Relaxed surfaces of NaLaScSbO6 (P21)

Miller indices refer to the conventional cell with roughly a = 5.6 Å, b = 5.7 Å, c = 7.9 Å, beta = 90.1°. A slab's termination, or an adsorbate's site, needn't be the most stable one. Unless it was free, the lattice is the bulk crystal's, which may come from another functional.

A (110) slab (6 La, 6 Na, 36 O, 6 Sb and 6 Sc atoms), relaxed in r2SCAN with the first 20 atoms held:
60
Lattice="7.9488 0 0 -0.0041 8.023 0 0 0 26.0657" pbc="T T F"
O 6.658 2.18 11.814
Na 0.95 4.019 11.83
Na 4.959 4.011 11.794
O 3.217 6.445 11.817
O 3.23 1.596 11.914
O 6.628 5.833 11.926
La 1.151 0.006 11.977
La 5.109 0.002 11.993
O 1.088 2.198 13.499
O 0.974 5.851 13.527
O 7.219 7.983 13.538
O 3.433 3.934 13.635
Sb 3.025 2.064 13.856
Sc 7.012 2.163 13.856
Sc 3.018 5.869 13.874
Sb 6.992 5.969 13.862
O 2.703 0.049 14.085
O 4.956 1.587 14.062
O 5.05 6.436 14.073
O 6.773 4.099 14.271
O 2.617 1.84 7.839
O 2.741 6.094 7.904
O 7.046 6.619 7.889
La 1.146 0.045 8.043
O 7.135 1.531 7.952
Na 1.333 3.963 8.031
La 5.222 7.99 8.111
Na 5.09 4.064 8.158
O 5.065 2.205 9.517
O 7.377 3.942 9.558
O 4.974 5.866 9.589
O 3.369 8.007 9.728
Sc 3.032 2.105 9.787
Sc 7.032 5.918 9.834
Sb 3.032 6.02 9.848
Sb 7.003 2.065 9.864
O 0.966 1.588 10.129
O 2.758 4.116 10.095
O 1.084 6.483 10.087
O 6.656 0.06 10.19
Na 0.931 4.012 15.721
O 7.232 1.662 15.85
O 2.755 2.183 15.833
O 7.203 6.399 15.835
Na 4.991 4.022 15.851
O 2.652 5.761 15.868
La 1.134 0.01 16.025
La 5.097 0.018 15.985
O 3.162 7.945 17.526
O 5.08 2.115 17.581
O 4.945 5.94 17.562
Sb 7.038 2.023 17.745
Sb 2.994 5.937 17.741
Sc 3.002 2.206 17.805
O 7.188 3.943 17.779
Sc 7.046 5.963 17.809
O 6.787 0.074 17.96
O 1.001 1.747 18.003
O 1.105 6.314 18.048
O 2.937 4.12 18.324

A (001) slab (4 La, 4 Na, 24 O, 4 Sb and 4 Sc atoms), relaxed in r2SCAN:
40
Lattice="5.6109 0 0 0 5.6303 0 0 0 31.6788" pbc="T T F"
O 1.997 0.053 7.907
Na 4.266 5.627 8.009
O 5.48 1.289 9.646
Sb 1.424 0.041 9.678
O 0.023 4.241 9.672
Sc 4.244 2.844 9.898
O 2.719 1.474 10.3
O 2.828 4.313 10.279
La 4.227 0.108 11.807
La 1.433 2.956 11.811
O 1.024 5.614 11.764
O 4.611 2.764 11.887
O 2.694 1.602 13.42
O 2.998 4.321 13.407
Sc 1.397 0.013 13.948
Sb 4.205 2.811 13.919
O 5.316 1.191 14.021
O 0.193 3.947 13.995
Na 1.38 2.738 15.835
O 3.767 2.951 15.784
Na 4.249 5.553 15.844
O 1.862 0.136 15.895
O 5.435 1.131 17.684
Sc 4.232 2.828 17.731
O 0.313 4.006 17.658
Sb 1.424 5.626 17.76
O 2.63 1.506 18.272
O 2.935 4.417 18.259
O 1.018 5.579 19.792
La 4.196 0.14 19.868
O 4.605 2.799 19.914
La 1.402 2.923 19.872
O 2.8 1.498 21.4
O 2.91 4.29 21.379
Sc 1.385 0.029 21.781
O 5.606 1.426 22.007
Sb 4.205 2.856 22.001
O 0.148 4.104 22.033
Na 1.363 2.811 23.67
O 3.632 2.868 23.772

A (110) slab (6 La, 6 Na, 36 O, 6 Sb and 6 Sc atoms), relaxed in r2SCAN with the first 20 atoms held:
60
Lattice="7.9488 0 0 -0.0041 8.023 0 0 0 26.057" pbc="T T F"
O 1.088 2.198 11.794
O 0.974 5.851 11.823
O 7.219 7.983 11.834
O 3.433 3.934 11.931
Sb 3.025 2.064 12.152
Sc 7.012 2.163 12.152
Sc 3.018 5.869 12.17
Sb 6.992 5.969 12.158
O 2.703 0.049 12.381
O 4.956 1.587 12.358
O 5.05 6.436 12.368
O 6.773 4.099 12.567
O 2.697 2.182 14.084
Na 0.999 4.014 14.065
Na 4.938 4.021 14.1
O 7.205 6.447 14.087
La 5.139 0.008 14.247
O 7.218 1.598 14.184
O 2.667 5.835 14.196
La 1.148 0.004 14.263
O 6.944 3.917 7.799
O 5.087 1.746 7.954
O 4.957 6.248 8.014
O 2.812 7.967 8.041
Sc 3.087 2.029 8.209
Sb 6.966 2.076 8.325
O 3.14 4.092 8.308
Sc 6.959 5.853 8.254
Sb 3.051 6.029 8.287
O 0.964 2.037 8.49
O 1.088 5.972 8.48
O 7.103 0.073 8.598
Na 1.118 4.005 10.028
Na 4.956 4.035 10.087
La 1.148 8.017 10.123
La 5.143 8.02 10.148
O 3.235 1.637 10.189
O 6.565 2.277 10.187
O 6.623 5.807 10.214
O 3.24 6.388 10.187
O 3.33 7.954 15.818
O 5.06 2.226 16
O 4.957 5.783 16.034
O 7.364 3.926 16.139
O 6.593 0.038 16.169
Sb 7.017 2.017 16.153
Sc 3.006 2.103 16.191
Sb 2.998 5.946 16.158
Sc 7.019 5.947 16.234
O 0.996 1.508 16.289
O 1.081 6.494 16.293
O 2.737 4.074 16.591
Na 4.993 3.967 17.693
Na 0.879 3.861 17.944
La 4.98 8.018 17.982
O 6.96 1.822 18.124
O 3.104 6.468 18.087
La 1.044 7.994 18.126
O 3.073 1.405 18.165
O 7.004 6.466 18.226

A (111) slab (6 La, 6 Na, 36 O, 6 Sb and 6 Sc atoms), relaxed in r2SCAN with the first 24 atoms held:
60
Lattice="7.9488 0 0 3.9566 8.9516 0 0 0 26.2914" pbc="T T F"
O 7.219 3.32 11.111
Na 4.955 7.724 11.347
Na 8.894 7.715 11.382
O 2.699 3.157 11.641
O 9.033 5.343 12.069
O 2.667 0.346 12.274
O 4.952 4.545 12.303
Sb 3.021 5.064 12.33
O 7.205 0.943 12.448
Sc 7.008 5.153 12.374
O 3.429 6.838 12.962
La 1.144 2.281 13.307
La 5.134 2.292 13.294
O 6.769 6.703 13.605
O 8.919 8.604 13.717
O 7.214 3.744 13.944
Sc 10.962 8.466 14.035
O 2.693 4.312 14.114
Sb 6.988 8.56 14.069
O 5.046 8.885 14.465
O 3.258 1.557 14.673
Na 4.934 5.953 14.944
Na 8.943 5.962 14.909
O 6.687 1.394 15.203
Na 1.115 0.495 8.148
O 6.862 4.934 8.253
O 4.955 7.015 8.398
O 6.834 2.149 8.759
O 8.954 6.471 8.796
Sb 6.926 6.747 8.871
O 3.051 2.84 8.962
Sc 10.94 6.91 9.016
O 7.108 8.641 9.093
La 5.132 3.852 9.553
La 9.034 3.965 9.618
O 10.824 8.428 10.141
O 1.006 1.392 10.283
O 3.242 5.477 10.332
Sc 3.034 1.338 10.385
Sb 7.01 1.38 10.507
O 6.629 6.252 10.691
O 5.051 1.633 10.886
O 5.042 3.596 15.666
O 10.782 7.345 15.737
O 8.938 2.821 15.861
Sb 6.999 3.301 15.879
Sc 3.025 3.382 15.995
O 7.165 8.167 16.086
O 7.347 5.136 16.406
La 1.195 0.694 16.862
La 5.174 0.716 16.994
O 3.197 1.874 17.447
O 2.985 4.976 17.414
Sc 7.154 6.705 17.417
O 6.655 2.564 17.632
Sb 3.059 6.88 17.57
O 5.115 6.76 17.737
O 9.053 7.171 18
Na 4.996 4.139 18.149
O 11.235 8.718 18.124
